Relaxed structures: P63/m Ca5P3O12F(10-11) on P3221 SiO2(10-10)

1 cell of Ca5P3O12F(10-11) on 4 of SiO2(10-10), with [1-210] along [1-210]; the film is strained by +4.6% and +1.6% in the plane and −2.0% along its normal. The learned potential PET-MAD placed the film on the substrate, for up to three pairs of terminations. DFT then relaxed up to 6 Å on each side of the interface, with the rest of the substrate held and the rest of the film rigid, and the same atoms of each slab alone.

The interface (40 Ca, 8 F, 216 O, 24 P and 60 Si atoms), relaxed in r2SCAN+rVV10:
348
Lattice="-9.748 0 0 -4.874 -10.7655 0 0 0 56" pbc="T T F"
O -8.764 -6.82 6.946
O -3.89 -6.82 6.946
O -8.764 -1.437 6.946
O -3.89 -1.437 6.946
O -11.87 -10.005 7.184
O -6.995 -10.005 7.184
O -6.995 -4.622 7.184
O -2.122 -4.622 7.184
Si -8.28 -5.601 7.735
Si -3.406 -5.601 7.735
Si -8.28 -0.218 7.735
Si -3.406 -0.218 7.735
O -9.342 -9.734 8.041
O -4.468 -9.734 8.041
Si -10.784 -9.182 7.953
Si -5.91 -9.182 7.953
O -9.342 -4.351 8.041
O -4.468 -4.351 8.041
Si -10.784 -3.799 7.953
Si -5.91 -3.799 7.953
O -11.064 -7.964 8.897
O -6.19 -7.964 8.897
O -6.19 -2.581 8.897
O -1.316 -2.581 8.897
O -7.778 -5.902 9.299
O -2.904 -5.902 9.299
O -7.778 -0.52 9.299
O -2.904 -0.52 9.299
Si -11.986 -7.179 9.994
Si -7.112 -7.179 9.994
Si -7.112 -1.796 9.994
Si -2.238 -1.796 9.994
O -12.996 -8.296 10.569
O -8.122 -8.296 10.569
O -8.122 -2.913 10.569
O -3.248 -2.913 10.569
O -11.05 -6.605 11.181
O -6.176 -6.605 11.181
O -6.176 -1.223 11.181
O -1.302 -1.223 11.181
O -10.09 -9.585 11.704
O -5.216 -9.585 11.704
O -10.09 -4.202 11.704
O -5.216 -4.202 11.704
Si -13.493 -8.963 11.949
Si -8.619 -8.963 11.949
Si -8.619 -3.581 11.949
Si -3.745 -3.581 11.949
Si -11.053 -5.383 12.25
Si -6.179 -5.383 12.25
Si -6.179 0 12.25
Si -1.305 0 12.25
O -12.53 -10.161 12.476
O -7.656 -10.161 12.476
O -7.656 -4.779 12.476
O -2.782 -4.779 12.476
O -8.641 -7.781 13.044
O -3.767 -7.781 13.044
O -8.641 -2.398 13.044
O -3.767 -2.398 13.044
O -10.51 -5.987 13.642
O -5.636 -5.987 13.642
O -5.636 -0.604 13.642
O -0.762 -0.604 13.642
Si -9.575 -7.177 14.21
Si -4.701 -7.177 14.21
Si -9.575 -1.794 14.21
Si -4.701 -1.794 14.21
O -10.51 -8.367 14.778
O -5.636 -8.367 14.778
O -10.51 -2.984 14.778
O -5.636 -2.984 14.778
O -8.641 -6.573 15.376
O -3.767 -6.573 15.376
O -8.641 -1.19 15.376
O -3.767 -1.19 15.376
O -12.53 -9.575 15.945
O -7.656 -9.575 15.945
O -7.656 -4.193 15.945
O -2.782 -4.193 15.945
Si -11.053 -8.971 16.171
Si -6.179 -8.971 16.171
Si -11.053 -3.588 16.171
Si -6.179 -3.588 16.171
Si -8.616 -5.383 16.471
Si -3.742 -5.383 16.471
Si -8.616 0 16.471
Si -3.742 0 16.471
O -10.093 -10.161 16.697
O -5.219 -10.161 16.697
O -10.093 -4.779 16.697
O -5.219 -4.779 16.697
O -11.078 -7.781 17.265
O -6.204 -7.781 17.265
O -6.204 -2.398 17.265
O -1.33 -2.398 17.265
O -8.073 -5.987 17.863
O -3.199 -5.987 17.863
O -8.073 -0.604 17.863
O -3.199 -0.604 17.863
Si -12.012 -7.177 18.431
Si -7.138 -7.177 18.431
Si -7.138 -1.794 18.431
Si -2.264 -1.794 18.431
O -12.947 -8.367 19
O -8.073 -8.367 19
O -8.073 -2.984 19
O -3.199 -2.984 19
O -11.078 -6.573 19.598
O -6.204 -6.573 19.598
O -6.204 -1.19 19.598
O -1.33 -1.19 19.598
O -10.093 -9.575 20.166
O -5.219 -9.575 20.166
O -10.093 -4.193 20.166
O -5.219 -4.193 20.166
Si -13.49 -8.971 20.392
Si -8.616 -8.971 20.392
Si -8.616 -3.588 20.392
Si -3.742 -3.588 20.392
Si -11.053 -5.383 20.692
Si -6.179 -5.383 20.692
Si -6.179 0 20.692
Si -1.305 0 20.692
O -12.53 -10.161 20.918
O -7.656 -10.161 20.918
O -7.656 -4.779 20.918
O -2.782 -4.779 20.918
O -8.641 -7.781 21.486
O -3.767 -7.781 21.486
O -8.641 -2.398 21.486
O -3.767 -2.398 21.486
O -10.54 -6.02 22.083
O -5.607 -5.96 22.085
O -5.651 -0.633 22.077
O -0.8 -0.618 22.087
Si -9.613 -1.823 22.608
Si -9.602 -7.215 22.656
Si -4.694 -7.168 22.655
Si -4.697 -1.785 22.69
O -10.491 -3.155 22.928
O -10.552 -8.403 23.225
O -5.614 -8.385 23.17
O -5.638 -2.819 23.526
O -3.692 -1.08 23.749
O -8.638 -6.63 23.791
O -8.751 -1.259 23.833
O -3.82 -6.581 23.889
O -2.771 -4.207 24.242
Si -10.993 -3.717 24.334
O -12.53 -9.712 24.409
O -7.666 -9.428 24.38
O -7.551 -4.389 24.492
Si -11.103 -8.997 24.633
Si -6.157 -8.881 24.605
Si -8.59 -10.648 24.832
Si -3.693 -5.354 24.929
Si -6.211 -3.575 24.86
Si -8.694 -0.066 24.942
Si -8.613 -5.52 24.969
O -10.096 -4.85 25.005
O -5.281 -10.144 25.124
O -10.069 -10.143 25.16
O -1.272 -2.299 25.178
O -5.067 -4.625 25.325
O -6.16 -7.619 25.597
O -11.184 -7.791 25.694
O -6.497 -2.63 26.152
O -3.069 -0.562 26.198
O -8.272 -6.29 26.339
O -3.021 -5.78 26.344
O -8.29 -0.773 26.313
Si -2.146 -1.826 26.377
Si -12.203 -7.274 26.862
Si -7.029 -7.195 26.925
Si -7.871 -2.202 26.985
O -8.968 -3.311 27.124
O -13.362 -8.241 27.228
O -6.066 -6.043 27.721
O -2.205 -2.638 27.674
O -7.248 -8.374 27.94
O -11.234 -6.791 28.138
Ca -3.757 -4.268 28.51
O -7.477 -1.737 28.567
O -9.441 -0.093 28.876
Ca -4.923 -8.62 28.963
Ca -9.863 -4.339 28.984
P -6.559 -5.697 29.198
O -8.054 -5.58 29.235
F -4.263 -2.021 29.321
O -5.743 -4.46 29.567
Ca -2.062 -1.177 29.615
P -8.601 -1.147 29.55
P -11.685 -7.087 29.669
O -3.311 -6.374 29.757
O -11.813 -8.57 29.92
O -2.191 -3.673 29.985
O -9.584 -2.248 29.996
O -6.159 -6.872 30.099
O -10.586 -6.448 30.504
O -6.613 -9.843 30.663
Ca -8.31 -7.795 30.723
Ca -5.949 -2.448 30.698
O -7.759 -0.761 30.774
O -4.414 -8.774 31.395
P -2.399 -3.427 31.497
O -7.669 -3.641 31.622
Ca -4.643 -6.34 31.692
O -2.502 -1.891 31.705
Ca -11.954 -9.651 31.942
F -9.562 -9.476 31.928
P -5.753 -9.393 31.88
O -3.689 -4.123 31.954
O -8.426 -6.056 32.189
O -10.882 -3.896 32.204
Ca -9.339 -2.147 32.483
O -6.566 -8.278 32.559
P -7.68 -4.792 32.631
O -5.462 -10.59 32.803
O -5.389 -1.677 32.791
O -6.238 -5.2 33.002
Ca -3.353 -0.28 33.25
Ca -10.437 -5.704 33.428
O -7.609 -0.865 33.723
O -3.644 -6.311 33.779
O -8.506 -4.275 33.841
O -12.327 -8.631 34.09
Ca -4.516 -4.089 34.146
P -6.167 -1.294 34.072
F -9.366 -7.314 34.6
Ca -6.987 -7.285 34.581
P -3.399 -7.49 34.734
O -10.251 -2.014 34.66
O -5.371 -0.131 34.716
O -3.077 -2.132 34.773
O -7.324 -9.708 34.95
O -11.472 -4.244 34.901
Ca -14.248 -10.537 35.024
O -6.161 -2.499 35.044
O -4.756 -8.083 35.212
P -1.726 -2.738 35.258
Ca -10.602 -8.844 35.824
O -6.443 -5.336 35.795
O -12.324 -7.013 35.948
Ca -8.164 -3.502 35.921
P -7.289 -9.611 36.484
O -4.26 -4.266 36.529
O -12.6 -9.849 36.698
Ca -4.519 -1.812 36.717
O -7.288 -8.106 36.842
O -1.691 -2.642 36.792
O -5.939 -10.218 36.97
P -5.616 -4.859 37.007
O -8.518 -1.453 37.032
O -8.512 -10.333 37.084
F -9.397 -5.038 37.143
Ca -11.777 -5.064 37.16
Ca -4.502 -8.259 37.594
O -6.434 -3.715 37.651
P -7.722 -0.287 37.671
O -10.234 -7.973 37.95
O -5.372 -6.037 37.964
O -6.277 -0.716 38.003
Ca -8.195 -6.577 38.381
Ca -0.821 -1.257 38.482
O -13.403 -10.621 38.914
O -12.486 -7.117 38.864
O -3.644 -1.796 38.901
P -11.041 -7.544 39.194
O -2.579 -4.117 39.212
Ca -9.39 -10.34 39.269
F -9.367 -2.799 39.723
Ca -6.986 -2.771 39.704
O -5.377 -8.264 39.782
O -10.245 -6.382 39.838
O -7.951 -8.382 39.895
P -3.399 -2.975 39.856
O -6.598 -10.494 40.023
Ca -4.5 -6.023 40.146
O -7.324 -5.193 40.072
O -11.035 -8.75 40.166
O -4.756 -3.568 40.334
P -6.6 -8.988 40.381
Ca -10.602 -4.329 40.947
O -6.443 -0.821 40.918
Ca -13.038 -9.753 41.044
O -2.576 -2.498 41.07
P -7.289 -5.097 41.606
O -9.134 -10.517 41.652
Ca -9.393 -8.062 41.839
O -2.853 -5.335 41.82
O -6.565 -8.892 41.915
O -7.288 -3.591 41.964
O -5.939 -5.703 42.092
P -5.616 -0.344 42.13
O -3.644 -7.703 42.154
O -8.512 -5.818 42.206
F -9.397 -0.523 42.266
Ca -2.029 -0.549 42.282
Ca -4.502 -3.744 42.717
O -11.309 -9.966 42.773
P -12.596 -6.538 42.794
O -11.152 -6.966 43.125
O -10.234 -3.458 43.072
O -5.372 -1.522 43.086
Ca -8.193 -2.055 43.461
Ca -5.684 -7.524 43.617
O -2.746 -2.624 43.93
O -8.41 -8.071 44.032
O -3.625 -6.129 44.072
P -11.067 -3.065 44.298
O -7.362 -10.39 44.364
Ca -9.447 -5.865 44.388
O -8.075 -3.903 44.818
Ca -11.827 -9.086 44.896
O -5.523 -3.654 44.944
P -8.175 -9.241 45.002
F -4.509 -9.062 44.992
O -10.291 -1.909 44.974
O -6.607 -5.918 45.142
O -7.231 -0.738 45.143
Ca -4.447 -1.526 45.245
O -11.055 -4.272 45.263
P -6.76 -4.401 45.438
O -9.537 -9.824 45.456
O -11.089 -7.191 46.025
Ca -0.829 -0.007 46.141
O -7.33 -8.754 46.216
Ca -3.055 -5.397 46.306
O -9.097 -5.87 46.729
P -7.256 -0.696 46.691
Ca -9.47 -3.453 46.916
O -3.453 -3.124 46.909
O -6.984 -4.241 46.977
O -11.949 -9.985 47.103
O -2.96 -0.677 47.066
Ca -7.056 -6.707 47.202
O -5.961 -1.413 47.216
O -8.55 -1.304 47.216
P -10.313 -6.702 47.29
Ca -9.68 -10.068 47.747
F -4.933 -5.74 47.739
P -2.792 -2.03 47.847
O -11.231 -5.731 48.014
O -1.318 -2.293 48.027
O -9.671 -7.839 48.103
Ca -5.272 -3.405 48.177
O -3.692 -1.98 49.086

The strained slab of P63/m Ca5P3O12F(10-11) alone (40 Ca, 8 F, 96 O and 24 P atoms), relaxed in r2SCAN+rVV10:
168
Lattice="-9.748 0 0 -4.874 -10.7655 0 0 0 34.56" pbc="T T F"
O -7.189 -6.543 6.621
Ca -8.804 -7.912 7.527
O -8.361 -1.549 7.607
O -5.033 -10.208 7.733
O -4.845 -6.774 7.751
P -6.33 -6.538 7.883
F -8.457 -10.223 8.011
Ca -8.354 -3.771 7.966
P -8.977 -0.415 8.436
O -9.499 -5.9 8.475
O -12.089 -5.779 8.519
Ca -5.711 -0.428 8.504
O -6.526 -5.17 8.63
O -10.605 -3.705 8.626
O -10.513 -8.726 8.753
Ca -12.986 -7.932 8.849
O -7.002 -7.612 8.836
O -12.626 -10.353 8.98
P -10.784 -5.185 9.026
Ca -6.585 -9.876 9.438
O -5.986 -2.486 9.479
Ca -4.375 -4.531 9.564
O -9.725 -0.908 9.716
P -10.296 -8.9 10.289
O -8.19 -3.55 10.252
O -4.819 -8.77 10.518
Ca -7.999 -6.015 10.465
O -10.159 -10.419 10.576
O -10.725 -5.245 10.571
P -6.822 -2.973 10.699
F -3.157 -2.822 10.73
O -9.06 -8.159 10.791
O -4.051 -6.411 10.776
Ca -10.479 -2.814 10.829
O -11.613 -8.402 10.911
Ca -12.967 -10.384 11.325
O -6.013 -4.126 11.331
P -4.844 -7.549 11.467
O -7.148 -10.634 11.637
O -7.05 -1.806 11.673
O -6.279 -7.097 11.787
Ca -4.331 -1.258 12.106
Ca -11.718 -6.543 12.269
O -8.897 -6.016 12.625
O -9.801 -0.697 12.614
O -4.048 -7.899 12.73
O -9.962 -3.695 12.936
P -1.5 -0.267 12.918
Ca -8.024 -8.237 12.993
Ca -5.554 -5.041 13.428
F -3.174 -5.012 13.447
O -12.038 -10.312 13.506
O -9.464 -10.194 13.619
P -9.142 -4.836 13.58
O -2.296 -1.43 13.562
O -10.817 -8.082 13.748
O -5.216 -2.619 13.796
O -6.38 -9.827 13.89
Ca -8.041 -1.789 13.87
P -10.815 -9.588 14.105
O -7.785 -4.243 14.058
O -6.098 -6.99 14.642
Ca -1.939 -3.482 14.671
Ca -4.377 -8.824 14.768
O -9.965 -5.313 14.794
P -5.252 -2.715 15.33
O -8.281 -8.06 15.376
O -9.688 -2.477 15.544
Ca -8.022 -10.514 15.563
O -10.85 -9.684 15.639
O -5.253 -4.22 15.688
O -6.602 -2.108 15.816
P -6.925 -7.467 15.854
O -4.028 -1.993 15.93
O -8.897 -0.108 15.878
F -12.892 -7.288 15.99
Ca -10.512 -7.262 16.006
Ca -8.039 -4.067 16.441
O -6.106 -8.611 16.497
P -9.693 -1.273 16.518
O -7.169 -6.289 16.81
O -2.307 -4.354 16.797
O -1.389 -0.845 16.849
Ca -4.346 -5.749 17.228
Ca -6.846 -0.304 17.329
O -8.897 -10.53 17.748
O -9.803 -5.209 17.71
O -8.886 -1.705 17.76
P -11.248 -4.782 18.041
O -9.962 -8.21 18.058
Ca -3.15 -1.986 18.115
Ca -5.554 -9.556 18.55
F -12.922 -9.527 18.569
O -7.164 -4.062 18.628
P -9.142 -9.351 18.703
O -12.043 -5.944 18.685
O -4.59 -3.944 18.742
O -5.216 -7.133 18.918
O -5.943 -1.832 18.87
Ca -8.041 -6.303 18.992
O -11.254 -3.576 19.013
O -7.785 -8.758 19.181
P -5.941 -3.338 19.227
Ca -11.687 -7.997 19.793
O -1.224 -0.739 19.764
O -9.965 -9.828 19.917
Ca -9.251 -2.574 19.89
P -5.252 -7.229 20.453
O -3.407 -1.809 20.498
O -9.688 -6.992 20.667
Ca -3.148 -4.264 20.686
O -5.253 -8.735 20.811
O -5.976 -3.434 20.761
O -6.602 -6.623 20.939
O -8.897 -4.623 21.001
P -2.051 -1.217 20.976
O -4.028 -6.508 21.053
F -8.018 -1.038 21.112
Ca -5.638 -1.011 21.129
Ca -8.039 -8.582 21.563
P -9.693 -5.788 21.64
O -1.232 -2.36 21.619
O -12.055 -8.868 21.919
O -2.295 -0.039 21.933
O -11.137 -5.36 21.972
Ca -14.096 -10.271 22.307
Ca -6.857 -4.803 22.463
O -9.795 -9.702 22.776
O -8.916 -6.197 22.918
O -4.131 -4.255 22.879
P -11.221 -9.261 23.145
Ca -3.093 -6.462 23.234
O -5.179 -1.936 23.211
O -4.466 -8.423 23.664
Ca -10.462 -3.24 23.742
O -11.997 -10.417 23.82
O -7.018 -8.673 23.79
F -8.032 -3.264 23.839
P -4.366 -3.085 23.849
O -5.934 -6.408 23.989
O -0.436 -0.823 23.99
O -11.234 -8.054 24.109
Ca -3.22 -0.034 24.092
P -5.781 -7.925 24.285
O -3.004 -2.502 24.302
O -11.2 -5.135 24.871
Ca -6.838 -1.554 24.988
O -5.211 -3.573 25.062
Ca -9.486 -6.929 25.153
P -0.411 -0.864 25.538
O -3.443 -6.457 25.575
O -9.088 -9.202 25.755
Ca -12.819 -8.873 25.762
O -5.557 -8.085 25.824
O -10.34 -2.342 25.95
O -4.707 -0.884 25.912
Ca -5.484 -5.62 26.048
P -11.976 -5.624 26.136
O -8.864 -0.257 26.062
O -1.706 -0.148 26.062
F -7.608 -6.586 26.586
Ca -2.861 -2.258 26.594
P -9.749 -10.296 26.693
O -11.223 -10.033 26.874
O -11.058 -6.595 26.86
O -2.87 -4.488 26.949
Ca -7.269 -8.922 27.024
O -8.849 -10.346 27.932

The interface (40 Ca, 8 F, 216 O, 24 P and 60 Si atoms), relaxed in r2SCAN+rVV10:
348
Lattice="-9.748 0 0 -4.874 -10.7655 0 0 0 56" pbc="T T F"
O -10.149 -6.26 6.574
O -5.275 -6.26 6.574
O -5.275 -0.878 6.574
O -0.401 -0.878 6.574
Si -9.779 -7.012 7.825
Si -4.905 -7.012 7.825
Si -9.779 -1.629 7.825
Si -4.905 -1.629 7.825
O -10.487 -8.347 8.367
O -5.613 -8.347 8.367
O -10.487 -2.964 8.367
O -5.613 -2.964 8.367
O -8.673 -6.57 8.921
O -3.799 -6.57 8.921
O -8.673 -1.187 8.921
O -3.799 -1.187 8.921
O -12.494 -9.588 9.511
O -7.62 -9.588 9.511
O -7.62 -4.205 9.511
O -2.746 -4.205 9.511
Si -11.027 -8.972 9.757
Si -6.153 -8.972 9.757
Si -11.027 -3.589 9.757
Si -6.153 -3.589 9.757
Si -8.588 -5.385 10.033
Si -3.714 -5.385 10.033
Si -8.588 -0.003 10.033
Si -3.714 -0.003 10.033
O -10.067 -10.167 10.264
O -5.193 -10.167 10.264
O -10.067 -4.784 10.264
O -5.193 -4.784 10.264
O -11.06 -7.793 10.86
O -6.186 -7.793 10.86
O -6.186 -2.411 10.86
O -1.312 -2.411 10.86
O -8.052 -6.005 11.416
O -3.178 -6.005 11.416
O -8.052 -0.623 11.416
O -3.178 -0.623 11.416
Si -12.003 -7.187 12.02
Si -7.129 -7.187 12.02
Si -7.129 -1.804 12.02
Si -2.255 -1.804 12.02
O -12.946 -8.37 12.584
O -8.072 -8.37 12.584
O -8.072 -2.987 12.584
O -3.198 -2.987 12.584
O -11.078 -6.573 13.184
O -6.204 -6.573 13.184
O -6.204 -1.19 13.184
O -1.33 -1.19 13.184
O -10.093 -9.575 13.753
O -5.219 -9.575 13.753
O -10.093 -4.193 13.753
O -5.219 -4.193 13.753
Si -13.49 -8.971 13.979
Si -8.616 -8.971 13.979
Si -8.616 -3.588 13.979
Si -3.742 -3.588 13.979
Si -11.053 -5.383 14.279
Si -6.179 -5.383 14.279
Si -6.179 0 14.279
Si -1.305 0 14.279
O -12.53 -10.161 14.505
O -7.656 -10.161 14.505
O -7.656 -4.779 14.505
O -2.782 -4.779 14.505
O -8.641 -7.781 15.073
O -3.767 -7.781 15.073
O -8.641 -2.398 15.073
O -3.767 -2.398 15.073
O -10.51 -5.987 15.671
O -5.636 -5.987 15.671
O -5.636 -0.604 15.671
O -0.762 -0.604 15.671
Si -9.575 -7.177 16.239
Si -4.701 -7.177 16.239
Si -9.575 -1.794 16.239
Si -4.701 -1.794 16.239
O -10.51 -8.367 16.808
O -5.636 -8.367 16.808
O -10.51 -2.984 16.808
O -5.636 -2.984 16.808
O -8.641 -6.573 17.405
O -3.767 -6.573 17.405
O -8.641 -1.19 17.405
O -3.767 -1.19 17.405
O -12.53 -9.575 17.974
O -7.656 -9.575 17.974
O -7.656 -4.193 17.974
O -2.782 -4.193 17.974
Si -11.053 -8.971 18.2
Si -6.179 -8.971 18.2
Si -11.053 -3.588 18.2
Si -6.179 -3.588 18.2
Si -8.616 -5.383 18.5
Si -3.742 -5.383 18.5
Si -8.616 0 18.5
Si -3.742 0 18.5
O -10.093 -10.161 18.726
O -5.219 -10.161 18.726
O -10.093 -4.779 18.726
O -5.219 -4.779 18.726
O -11.078 -7.781 19.294
O -6.204 -7.781 19.294
O -6.204 -2.398 19.294
O -1.33 -2.398 19.294
O -8.073 -5.987 19.892
O -3.199 -5.987 19.892
O -8.073 -0.604 19.892
O -3.199 -0.604 19.892
Si -12.012 -7.177 20.46
Si -7.138 -7.177 20.46
Si -7.138 -1.794 20.46
Si -2.264 -1.794 20.46
O -12.947 -8.367 21.029
O -8.073 -8.367 21.029
O -8.073 -2.984 21.029
O -3.199 -2.984 21.029
O -11.078 -6.573 21.626
O -6.204 -6.573 21.626
O -6.204 -1.19 21.626
O -1.33 -1.19 21.626
O -10.093 -9.575 22.195
O -5.219 -9.575 22.195
O -10.093 -4.193 22.195
O -5.219 -4.193 22.195
Si -13.49 -8.971 22.421
Si -8.616 -8.971 22.421
Si -8.616 -3.588 22.421
Si -3.742 -3.588 22.421
Si -11.054 -5.379 22.721
Si -6.188 -5.376 22.708
Si -6.175 -0.001 22.72
Si -1.283 -0.022 22.742
O -12.521 -10.153 22.948
O -7.671 -4.798 22.932
O -7.635 -10.154 22.95
O -2.79 -4.781 22.954
O -8.699 -7.816 23.539
O -8.601 -2.401 23.486
O -3.696 -2.355 23.508
O -3.816 -7.815 23.555
O -10.534 -5.991 24.112
O -5.626 -5.945 24.098
O -0.735 -0.71 24.099
O -5.601 -0.589 24.102
Si -9.611 -7.172 24.702
Si -4.762 -7.164 24.691
Si -9.55 -1.903 24.691
Si -4.449 -1.546 24.703
O -10.391 -3.173 25.264
O -10.571 -8.284 25.381
O -5.759 -8.211 25.368
O -5.098 -2.678 25.622
O -3.505 -0.593 25.648
O -8.556 -6.529 25.746
O -3.714 -6.448 25.746
O -8.516 -1.434 25.842
O -6.958 -4.311 26.214
O -12.448 -9.898 26.485
O -5.299 -10.413 26.674
Si -7.999 -5.398 26.744
Si -3.478 -5.254 26.729
Si -11.207 -8.911 26.76
O -11.788 -4.691 26.809
Si -5.84 -8.894 26.879
Si -10.522 -3.606 26.852
Si -5.822 -3.341 26.903
Si -8.704 -0.226 26.886
Si -8.473 -10.486 27.006
O -7.481 -9.21 27.13
O -9.966 -9.895 27.314
O -9.284 -4.624 27.338
O -4.645 -4.455 27.388
O -10.527 -2.429 27.848
O -4.986 -8.043 27.866
O -11.474 -7.822 27.88
O -7.276 -6.319 27.897
O -6.264 -2.394 28.065
F -3.434 -0.688 28.266
O -8.52 -0.722 28.45
Ca -9.341 -7.674 28.742
P -6.745 -6.13 29.419
Ca -8.86 -3.122 29.395
O -5.515 -10.098 29.624
Ca -3.575 -7.762 29.625
O -5.263 -6.062 29.627
Ca -5.945 -0.679 29.629
P -9.128 -0.105 29.84
O -7.399 -4.858 29.895
O -7.399 -7.344 30.1
O -9.977 -6.047 30.062
O -9.82 -9.294 30.187
O -2.736 -5.637 30.154
O -12.756 -10.064 30.261
O -10.883 -3.701 30.286
P -11.11 -5.173 30.634
O -9.296 -1.272 30.793
O -6.264 -2.472 30.995
Ca -4.518 -4.393 31.176
Ca -6.857 -9.218 31.294
P -10.147 -9.093 31.699
O -4.686 -8.501 31.701
Ca -8.439 -5.893 31.894
O -8.442 -3.521 31.892
O -11.42 -8.291 32.002
O -10.377 -10.535 32.202
O -10.949 -5.235 32.177
P -7.047 -2.965 32.241
O -8.919 -8.389 32.322
F -3.281 -2.774 32.305
Ca -10.601 -2.757 32.402
O -4.243 -6.159 32.65
Ca -12.808 -10.222 32.753
O -6.221 -4.146 32.815
P -4.864 -7.535 32.891
O -7.167 -10.634 33.118
O -6.384 -7.401 33.123
O -7.174 -1.796 33.231
Ca -4.415 -1.255 33.617
Ca -11.831 -6.618 33.725
O -9.831 -0.683 34.023
O -4.068 -8.155 34.067
O -8.915 -6.014 34.112
O -9.98 -3.693 34.423
P -1.518 -0.266 34.405
Ca -8.043 -8.235 34.48
Ca -5.573 -5.039 34.914
F -3.193 -5.011 34.934
O -12.056 -10.311 34.993
O -2.314 -1.428 35.049
O -9.483 -10.193 35.106
P -9.16 -4.835 35.067
O -10.835 -8.081 35.234
O -5.235 -2.617 35.283
O -6.398 -9.826 35.377
Ca -8.059 -1.787 35.357
O -7.803 -4.242 35.545
P -10.833 -9.587 35.592
O -6.116 -6.989 36.129
Ca -1.957 -3.48 36.157
Ca -4.396 -8.823 36.254
O -9.983 -5.312 36.281
P -5.27 -2.713 36.817
O -8.299 -8.059 36.862
O -9.707 -2.475 37.031
Ca -8.041 -10.513 37.05
O -10.868 -9.683 37.126
O -5.271 -4.219 37.175
P -6.943 -7.466 37.34
O -6.62 -2.107 37.303
O -4.047 -1.991 37.417
O -8.915 -0.106 37.365
F -12.91 -7.287 37.476
Ca -10.53 -7.26 37.493
Ca -8.057 -4.066 37.928
O -6.125 -8.609 37.984
P -9.711 -1.272 38.004
O -7.187 -6.288 38.297
O -2.325 -4.352 38.283
O -1.408 -0.843 38.336
Ca -4.364 -5.747 38.714
Ca -6.864 -0.302 38.816
O -8.915 -10.529 39.234
O -9.821 -5.208 39.197
O -8.904 -1.704 39.247
O -9.98 -8.208 39.545
P -11.266 -4.78 39.528
Ca -3.169 -1.985 39.602
Ca -5.573 -9.554 40.037
F -12.941 -9.525 40.056
O -7.182 -4.06 40.115
P -9.16 -9.349 40.189
O -12.062 -5.943 40.172
O -4.609 -3.942 40.228
O -5.235 -7.132 40.405
O -5.961 -1.83 40.357
Ca -8.059 -6.302 40.479
O -11.272 -3.575 40.499
O -7.803 -8.756 40.667
P -5.959 -3.336 40.714
Ca -11.705 -7.995 41.28
O -1.242 -0.738 41.251
O -9.983 -9.826 41.403
Ca -9.27 -2.572 41.377
P -5.27 -7.228 41.939
O -3.425 -1.808 41.985
O -9.707 -6.99 42.153
Ca -3.167 -4.262 42.172
O -5.994 -3.432 42.248
O -5.271 -8.734 42.297
O -6.62 -6.622 42.426
O -4.047 -6.506 42.539
O -8.915 -4.621 42.487
P -2.069 -1.215 42.463
F -8.036 -1.036 42.599
Ca -5.657 -1.01 42.615
Ca -8.057 -8.58 43.05
P -9.711 -5.786 43.127
O -1.251 -2.359 43.106
O -12.073 -8.867 43.406
O -2.313 -0.037 43.419
O -11.156 -5.358 43.459
Ca -14.114 -10.27 43.794
Ca -6.875 -4.801 43.95
O -9.813 -9.7 44.263
O -8.934 -6.196 44.405
O -4.149 -4.254 44.366
P -11.24 -9.259 44.631
Ca -3.112 -6.46 44.721
O -5.197 -1.935 44.698
O -4.484 -8.422 45.151
Ca -10.48 -3.239 45.229
O -12.016 -10.415 45.307
O -7.036 -8.671 45.277
F -8.05 -3.262 45.325
P -4.385 -3.083 45.335
O -5.952 -6.406 45.475
O -0.454 -0.822 45.477
O -11.253 -8.053 45.596
Ca -3.238 -0.033 45.578
P -5.799 -7.923 45.771
O -3.022 -2.5 45.789
O -11.218 -5.133 46.358
O -5.23 -3.571 46.549
Ca -6.856 -1.552 46.474
Ca -9.505 -6.928 46.64
P -0.429 -0.863 47.025
O -3.462 -6.455 47.062
O -9.106 -9.2 47.242
Ca -12.837 -8.872 47.249
O -5.575 -8.084 47.311
O -10.358 -2.34 47.436
O -4.725 -0.882 47.399
Ca -5.503 -5.618 47.535
O -8.883 -0.256 47.549
O -1.724 -0.146 47.549
P -11.995 -5.623 47.623
F -7.626 -6.584 48.072
Ca -2.879 -2.257 48.08
P -9.768 -10.295 48.18
O -11.076 -6.594 48.347
O -11.242 -10.031 48.36
O -2.888 -4.486 48.436
Ca -7.287 -8.92 48.51
O -8.868 -10.345 49.419
